Relaxed structures from a DFT study of CH2C(C)C(C)CH2O adsorbed on Ru(0001)

They can include metastable forms and reference structures, such as a clean host or a free molecule. Learned potentials proposed many of the starting structures, and made any amorphous part.

A slab (C6H4ORu64), relaxed in rev-vdW-DF2 with the first 32 atoms held:
75
Lattice="10.8425 0 0 -5.4212 9.3898 0 0 0 22.5" pbc="T T F"
Ru 0 1.565 6
Ru 2.711 1.565 6
Ru 5.421 1.565 6
Ru 8.132 1.565 6
Ru -1.355 3.912 6
Ru 1.355 3.912 6
Ru 4.066 3.912 6
Ru 6.777 3.912 6
Ru -2.711 6.26 6
Ru 0 6.26 6
Ru 2.711 6.26 6
Ru 5.421 6.26 6
Ru -4.066 8.607 6
Ru -1.355 8.607 6
Ru 1.355 8.607 6
Ru 4.066 8.607 6
Ru 1.355 0.783 8.138
Ru 4.066 0.783 8.138
Ru 6.777 0.783 8.138
Ru 9.487 0.783 8.138
Ru 0 3.13 8.138
Ru 2.711 3.13 8.138
Ru 5.421 3.13 8.138
Ru 8.132 3.13 8.138
Ru -1.355 5.477 8.138
Ru 1.355 5.477 8.138
Ru 4.066 5.477 8.138
Ru 6.777 5.477 8.138
Ru -2.711 7.825 8.138
Ru 0 7.825 8.138
Ru 2.711 7.825 8.138
Ru 5.421 7.825 8.138
Ru 5.388 1.579 10.238
Ru 8.172 1.583 10.246
Ru 4.061 3.925 10.241
Ru 2.723 1.549 10.274
Ru 0.007 1.561 10.281
Ru -1.339 3.916 10.27
Ru 1.353 3.909 10.277
Ru 6.766 3.916 10.25
Ru -2.716 6.24 10.284
Ru 0.015 6.255 10.274
Ru 2.703 6.261 10.276
Ru 5.431 6.25 10.283
Ru -4.063 8.603 10.277
Ru -1.35 8.612 10.288
Ru 1.358 8.578 10.254
Ru 4.074 8.598 10.274
Ru 6.798 0.794 12.232
Ru 1.388 0.773 12.336
Ru 0.038 3.137 12.331
Ru 2.693 3.147 12.33
Ru -1.311 5.51 12.329
Ru 1.358 5.461 12.333
Ru 4.033 5.484 12.329
Ru -2.715 7.806 12.344
Ru -0.009 7.784 12.328
Ru 5.472 7.78 12.335
Ru 9.473 0.704 12.375
Ru 5.319 3.126 12.416
Ru 8.257 3.095 12.432
Ru 2.711 7.88 12.383
Ru 4.055 0.743 12.459
Ru 6.785 5.496 12.453
C 6.701 3.858 13.635
C 5.5 1.505 13.673
O 3.105 9.133 14.102
C 6.761 1.493 14.372
C 7.4 2.839 14.411
C 8.78 3.073 14.663
H -1.753 4.081 14.944
C 7.484 0.3 14.976
H 9.415 2.264 15.031
H 1.343 8.884 15.189
H 7.999 0.582 15.912

A slab (C6H4ORu64), relaxed in rev-vdW-DF2 with the first 32 atoms held:
75
Lattice="10.8425 0 0 -5.4212 9.3898 0 0 0 22.5" pbc="T T F"
Ru 0 1.565 6
Ru 2.711 1.565 6
Ru 5.421 1.565 6
Ru 8.132 1.565 6
Ru -1.355 3.912 6
Ru 1.355 3.912 6
Ru 4.066 3.912 6
Ru 6.777 3.912 6
Ru -2.711 6.26 6
Ru 0 6.26 6
Ru 2.711 6.26 6
Ru 5.421 6.26 6
Ru -4.066 8.607 6
Ru -1.355 8.607 6
Ru 1.355 8.607 6
Ru 4.066 8.607 6
Ru 1.355 0.783 8.138
Ru 4.066 0.783 8.138
Ru 6.777 0.783 8.138
Ru 9.487 0.783 8.138
Ru 0 3.13 8.138
Ru 2.711 3.13 8.138
Ru 5.421 3.13 8.138
Ru 8.132 3.13 8.138
Ru -1.355 5.477 8.138
Ru 1.355 5.477 8.138
Ru 4.066 5.477 8.138
Ru 6.777 5.477 8.138
Ru -2.711 7.825 8.138
Ru 0 7.825 8.138
Ru 2.711 7.825 8.138
Ru 5.421 7.825 8.138
Ru 0.006 1.522 10.24
Ru 1.397 3.933 10.237
Ru 4.091 3.917 10.243
Ru 2.731 1.571 10.253
Ru 5.421 1.567 10.284
Ru 8.134 1.565 10.275
Ru -1.374 3.926 10.252
Ru 6.796 3.916 10.276
Ru 0.018 6.248 10.29
Ru -2.71 6.251 10.273
Ru 2.703 6.261 10.273
Ru 5.432 6.263 10.277
Ru -4.061 8.594 10.268
Ru -1.364 8.62 10.286
Ru 1.362 8.605 10.276
Ru 4.066 8.604 10.282
Ru 0.006 3.103 12.229
Ru 6.716 0.759 12.335
Ru 5.454 3.159 12.331
Ru -1.373 5.509 12.329
Ru 4.095 5.488 12.326
Ru 6.769 5.483 12.331
Ru -2.706 7.771 12.331
Ru -0.01 7.833 12.338
Ru 2.69 7.801 12.34
Ru 5.416 7.786 12.331
Ru 1.264 0.692 12.428
Ru 4.08 0.765 12.448
Ru 9.433 0.832 12.371
Ru 8.182 3.099 12.389
Ru 2.767 3.221 12.414
Ru 1.332 5.507 12.462
C 2.705 1.656 13.63
C 1.273 3.873 13.669
O 9.069 2.133 14.104
C 1.471 1.56 14.405
C 0.626 2.787 14.365
C 0.985 0.247 14.657
H -3.717 8.864 14.936
H -0.033 0.101 15.027
C -0.767 2.759 14.973
H -1.104 3.784 15.189
H -0.775 2.173 15.909

A slab (C6H4ORu64), relaxed in rev-vdW-DF2 with the first 32 atoms held:
75
Lattice="10.8425 0 0 -5.4212 9.3898 0 0 0 22.5" pbc="T T F"
Ru 0 1.565 6
Ru 2.711 1.565 6
Ru 5.421 1.565 6
Ru 8.132 1.565 6
Ru -1.355 3.912 6
Ru 1.355 3.912 6
Ru 4.066 3.912 6
Ru 6.777 3.912 6
Ru -2.711 6.26 6
Ru 0 6.26 6
Ru 2.711 6.26 6
Ru 5.421 6.26 6
Ru -4.066 8.607 6
Ru -1.355 8.607 6
Ru 1.355 8.607 6
Ru 4.066 8.607 6
Ru 1.355 0.783 8.138
Ru 4.066 0.783 8.138
Ru 6.777 0.783 8.138
Ru 9.487 0.783 8.138
Ru 0 3.13 8.138
Ru 2.711 3.13 8.138
Ru 5.421 3.13 8.138
Ru 8.132 3.13 8.138
Ru -1.355 5.477 8.138
Ru 1.355 5.477 8.138
Ru 4.066 5.477 8.138
Ru 6.777 5.477 8.138
Ru -2.711 7.825 8.138
Ru 0 7.825 8.138
Ru 2.711 7.825 8.138
Ru 5.421 7.825 8.138
Ru 8.136 1.549 10.24
Ru -1.346 3.915 10.248
Ru -2.695 6.272 10.24
Ru 0.028 6.279 10.235
Ru 5.424 1.548 10.293
Ru -0.003 1.556 10.302
Ru 2.711 1.561 10.271
Ru 1.353 3.907 10.262
Ru 4.07 3.91 10.26
Ru 6.781 3.915 10.282
Ru 2.73 6.254 10.275
Ru 5.428 6.261 10.282
Ru -4.046 8.585 10.284
Ru -1.367 8.598 10.271
Ru 1.361 8.615 10.277
Ru 4.067 8.607 10.279
Ru 1.373 0.77 12.339
Ru 4.029 0.752 12.338
Ru 2.69 3.123 12.328
Ru 5.348 3.095 12.318
Ru 1.378 5.502 12.316
Ru 4.041 5.477 12.328
Ru 2.705 7.78 12.321
Ru 0.033 7.852 12.323
Ru 5.387 7.861 12.329
Ru 6.761 0.773 12.365
Ru 9.484 0.757 12.372
Ru 0.058 3.103 12.419
Ru 8.089 3.111 12.373
Ru -1.273 5.519 12.364
Ru 6.663 5.417 12.469
Ru -2.724 7.835 12.465
C -1.245 3.987 13.638
C -2.628 6.205 13.657
O 8.078 1.572 13.917
C 8.405 3.872 14.426
C 7.613 5.134 14.453
C 6.214 5.24 14.697
C 8.058 2.531 15.043
H 5.81 6.206 15.004
H 5.66 4.368 15.056
H 7.048 2.513 15.479
H 8.794 2.185 15.785

A slab (C6H4ORu64), relaxed in rev-vdW-DF2 with the first 32 atoms held:
75
Lattice="10.8425 0 0 -5.4212 9.3898 0 0 0 22.5" pbc="T T F"
Ru 0 1.565 6
Ru 2.711 1.565 6
Ru 5.421 1.565 6
Ru 8.132 1.565 6
Ru -1.355 3.912 6
Ru 1.355 3.912 6
Ru 4.066 3.912 6
Ru 6.777 3.912 6
Ru -2.711 6.26 6
Ru 0 6.26 6
Ru 2.711 6.26 6
Ru 5.421 6.26 6
Ru -4.066 8.607 6
Ru -1.355 8.607 6
Ru 1.355 8.607 6
Ru 4.066 8.607 6
Ru 1.355 0.783 8.138
Ru 4.066 0.783 8.138
Ru 6.777 0.783 8.138
Ru 9.487 0.783 8.138
Ru 0 3.13 8.138
Ru 2.711 3.13 8.138
Ru 5.421 3.13 8.138
Ru 8.132 3.13 8.138
Ru -1.355 5.477 8.138
Ru 1.355 5.477 8.138
Ru 4.066 5.477 8.138
Ru 6.777 5.477 8.138
Ru -2.711 7.825 8.138
Ru 0 7.825 8.138
Ru 2.711 7.825 8.138
Ru 5.421 7.825 8.138
Ru -1.346 3.884 10.241
Ru 0.021 6.267 10.24
Ru 0.005 1.56 10.28
Ru 2.71 1.566 10.268
Ru 5.427 1.563 10.275
Ru 8.145 1.566 10.261
Ru 1.348 3.916 10.3
Ru 4.069 3.911 10.267
Ru 6.784 3.909 10.273
Ru -2.732 6.276 10.268
Ru 2.715 6.255 10.285
Ru 5.423 6.265 10.262
Ru -4.056 8.606 10.258
Ru -1.361 8.598 10.282
Ru 1.372 8.594 10.263
Ru 4.086 8.598 10.282
Ru 9.495 0.739 12.331
Ru 1.36 0.801 12.337
Ru 4.081 0.792 12.33
Ru 6.788 0.779 12.324
Ru 2.69 3.147 12.346
Ru 5.432 3.097 12.327
Ru -1.417 5.485 12.323
Ru 4.03 5.476 12.328
Ru 2.766 7.842 12.332
Ru 5.431 7.836 12.327
Ru 0.073 3.074 12.44
Ru 8.087 3.055 12.374
Ru 1.419 5.453 12.438
Ru 6.739 5.471 12.372
Ru -2.675 7.838 12.437
Ru 0.036 7.941 12.369
C -1.34 3.825 13.627
C 0.058 6.347 13.583
O 6.639 5.359 14.34
C -1.164 6.221 14.366
C -1.788 4.908 14.463
C -1.968 7.455 14.546
H -1.387 8.307 14.918
C 7.681 4.787 15.114
H -2.913 7.329 15.087
H 7.477 3.712 15.284
H 7.696 5.297 16.096

A slab (C6H4ORu64), relaxed in rev-vdW-DF2 with the first 32 atoms held:
75
Lattice="10.8425 0 0 -5.4212 9.3898 0 0 0 22.5" pbc="T T F"
Ru 0 1.565 6
Ru 2.711 1.565 6
Ru 5.421 1.565 6
Ru 8.132 1.565 6
Ru -1.355 3.912 6
Ru 1.355 3.912 6
Ru 4.066 3.912 6
Ru 6.777 3.912 6
Ru -2.711 6.26 6
Ru 0 6.26 6
Ru 2.711 6.26 6
Ru 5.421 6.26 6
Ru -4.066 8.607 6
Ru -1.355 8.607 6
Ru 1.355 8.607 6
Ru 4.066 8.607 6
Ru 1.355 0.783 8.138
Ru 4.066 0.783 8.138
Ru 6.777 0.783 8.138
Ru 9.487 0.783 8.138
Ru 0 3.13 8.138
Ru 2.711 3.13 8.138
Ru 5.421 3.13 8.138
Ru 8.132 3.13 8.138
Ru -1.355 5.477 8.138
Ru 1.355 5.477 8.138
Ru 4.066 5.477 8.138
Ru 6.777 5.477 8.138
Ru -2.711 7.825 8.138
Ru 0 7.825 8.138
Ru 2.711 7.825 8.138
Ru 5.421 7.825 8.138
Ru 0.021 1.574 10.238
Ru 1.371 8.593 10.243
Ru 2.712 1.561 10.278
Ru 5.422 1.582 10.257
Ru 8.121 1.581 10.274
Ru -1.36 3.901 10.282
Ru 1.37 3.904 10.27
Ru 4.087 3.906 10.28
Ru 6.786 3.909 10.258
Ru 5.428 6.25 10.273
Ru -2.711 6.255 10.265
Ru 0.009 6.258 10.275
Ru 2.729 6.269 10.279
Ru -4.067 8.614 10.294
Ru -1.348 8.602 10.275
Ru 4.074 8.574 10.257
Ru 4.032 0.79 12.323
Ru 6.735 0.773 12.325
Ru 9.438 0.799 12.34
Ru 5.447 3.112 12.327
Ru 2.774 3.151 12.332
Ru 4.064 5.441 12.329
Ru -1.348 5.483 12.326
Ru 1.373 5.453 12.326
Ru 6.795 5.484 12.337
Ru -2.733 7.839 12.342
Ru -0.001 7.804 12.329
Ru 1.429 0.762 12.435
Ru 0.037 3.254 12.371
Ru 5.525 7.755 12.42
Ru 8.157 3.128 12.463
Ru 2.647 7.785 12.464
C 0.082 1.671 13.588
C 4.179 8.519 13.617
O 1.512 8.855 13.98
C 9.712 1.522 14.385
C 9.138 0.189 14.482
C 8.886 2.745 14.564
H -1.379 3.611 14.906
C 2.354 9.299 15.067
H 7.973 2.622 15.159
H 7.308 0.78 15.547
H 2.43 8.477 15.799
